Relaxed structures: F-43m GaP(110) on R-3c NdAlO3(10-14)

2 cells of GaP(110) on 1 of NdAlO3(10-14), with [001] along [1-210]; the film is strained by −2.2% and −2.5% in the plane and +1.4% along its normal. The learned potential PET-MAD placed the film on the substrate, for up to three pairs of terminations. DFT then relaxed up to 6 Å on each side of the interface, with the rest of the substrate held and the rest of the film rigid, and the same atoms of each slab alone.

The interface (14 Al, 20 Ga, 14 Nd, 42 O and 20 P atoms), relaxed in r2SCAN+rVV10:
110
Lattice="5.3164 0 0 0 7.4902 0 0 0 51.2" pbc="T T F"
O 1.67 3.624 6.681
O 3.642 7.37 6.683
O 0.041 1.733 7.65
Nd 2.65 1.732 7.644
Nd 2.665 5.48 7.644
O 5.276 5.481 7.648
Al 0.21 3.614 7.78
Al 5.105 7.358 7.781
O 3.891 3.571 8.81
O 1.423 7.316 8.815
O 1.191 3.666 9.29
O 4.122 7.412 9.291
Nd 0.009 1.739 10.402
O 2.555 1.747 10.387
Al 2.665 3.62 10.389
O 2.762 5.492 10.387
Nd 5.306 5.484 10.402
Al 2.65 7.365 10.391
O 4.111 3.519 11.601
O 1.205 7.264 11.603
O 1.453 3.739 11.882
O 3.863 7.484 11.881
O 0.251 1.759 13.078
Nd 2.658 1.759 13.078
Al 0 3.631 13.078
Nd 2.658 5.504 13.078
O 5.066 5.504 13.078
Al 0 7.376 13.078
O 3.862 3.468 14.272
O 1.454 7.213 14.272
O 4.113 0.079 14.521
O 1.204 3.824 14.521
Nd 0 1.787 15.716
O 2.408 1.787 15.716
Al 2.658 3.66 15.716
Nd 0 5.532 15.716
O 2.909 5.532 15.716
Al 2.658 7.405 15.716
O 4.113 3.496 16.91
O 1.204 7.241 16.91
O 3.862 0.107 17.159
O 1.454 3.852 17.159
O 0.251 1.816 18.354
Nd 2.658 1.816 18.354
Al 0 3.688 18.354
Nd 2.658 5.561 18.354
O 5.066 5.561 18.354
Al 0 7.433 18.354
O 3.793 3.567 19.468
O 1.493 7.308 19.527
O 4.16 0.087 19.886
O 1.168 3.833 19.854
O 2.514 1.833 21.029
Nd 0.055 1.855 20.971
Al 2.671 3.715 21.013
Nd 0.004 5.599 20.989
O 2.823 5.599 21.036
Al 2.655 7.456 21.035
O 4.235 3.641 21.949
O 1.16 7.396 22.135
O 1.517 3.804 22.6
O 3.768 0.048 22.73
Al 5.119 3.724 23.483
O 0.117 1.882 23.583
O 5.256 5.586 23.572
Al 0.102 7.47 23.583
Nd 2.592 1.86 23.781
Nd 2.635 5.619 23.795
O 3.611 3.71 24.472
O 1.376 7.439 24.925
P 4.348 1.721 26.54
P 4.361 5.657 26.547
Ga 0.531 7.438 26.697
Ga 0.092 3.686 27.046
Ga 3.222 1.79 28.6
P 1.834 3.688 28.605
Ga 3.226 5.585 28.6
P 1.846 7.433 28.621
P 4.494 1.825 30.575
Ga 0.554 3.689 30.588
P 4.494 5.553 30.577
Ga 0.536 7.434 30.573
Ga 3.205 1.816 32.528
P 1.846 3.689 32.528
Ga 3.205 5.561 32.528
P 1.846 7.434 32.528
P 4.504 1.817 34.477
Ga 0.547 3.689 34.477
P 4.504 5.562 34.477
Ga 0.547 7.434 34.477
Ga 3.205 1.816 36.426
P 1.846 3.689 36.426
Ga 3.205 5.561 36.426
P 1.846 7.434 36.426
P 4.504 1.817 38.375
Ga 0.547 3.689 38.375
P 4.504 5.562 38.375
Ga 0.547 7.434 38.375
Ga 3.187 1.816 40.293
P 1.82 3.688 40.341
Ga 3.187 5.561 40.293
P 1.82 7.433 40.341
P 4.498 1.813 42.24
P 4.498 5.559 42.24
Ga 0.55 3.686 42.349
Ga 0.55 7.431 42.349
Ga 2.819 1.811 43.825
Ga 2.819 5.556 43.825
P 1.665 3.683 44.448
P 1.665 7.428 44.448

The strained slab of F-43m GaP(110) alone (20 Ga and 20 P atoms), relaxed in r2SCAN+rVV10:
40
Lattice="5.3164 0 0 0 7.4902 0 0 0 32" pbc="T T F"
P 4.35 1.815 7.005
P 4.35 5.56 7.006
Ga 0.187 3.688 7.626
Ga 0.187 7.433 7.627
Ga 3.234 1.817 9.101
Ga 3.235 5.563 9.102
P 1.867 3.69 9.207
P 1.867 7.435 9.207
P 4.506 1.821 11.109
P 4.506 5.565 11.109
Ga 0.558 3.692 11.156
Ga 0.558 7.438 11.156
Ga 3.233 1.821 13.075
P 1.874 3.694 13.075
Ga 3.233 5.566 13.075
P 1.874 7.439 13.075
P 4.532 1.821 15.024
Ga 0.575 3.693 15.024
P 4.532 5.566 15.024
Ga 0.575 7.438 15.024
Ga 3.233 1.821 16.973
P 1.874 3.694 16.974
Ga 3.233 5.566 16.973
P 1.874 7.439 16.974
P 4.532 1.821 18.922
Ga 0.575 3.693 18.922
P 4.532 5.566 18.922
Ga 0.575 7.438 18.922
Ga 3.215 1.82 20.84
Ga 3.215 5.566 20.84
P 1.848 3.693 20.888
P 1.848 7.438 20.888
P 4.527 1.818 22.788
P 4.527 5.563 22.788
Ga 0.578 3.691 22.897
Ga 0.578 7.436 22.897
Ga 2.847 1.816 24.372
Ga 2.847 5.561 24.372
P 1.693 3.688 24.995
P 1.693 7.433 24.995
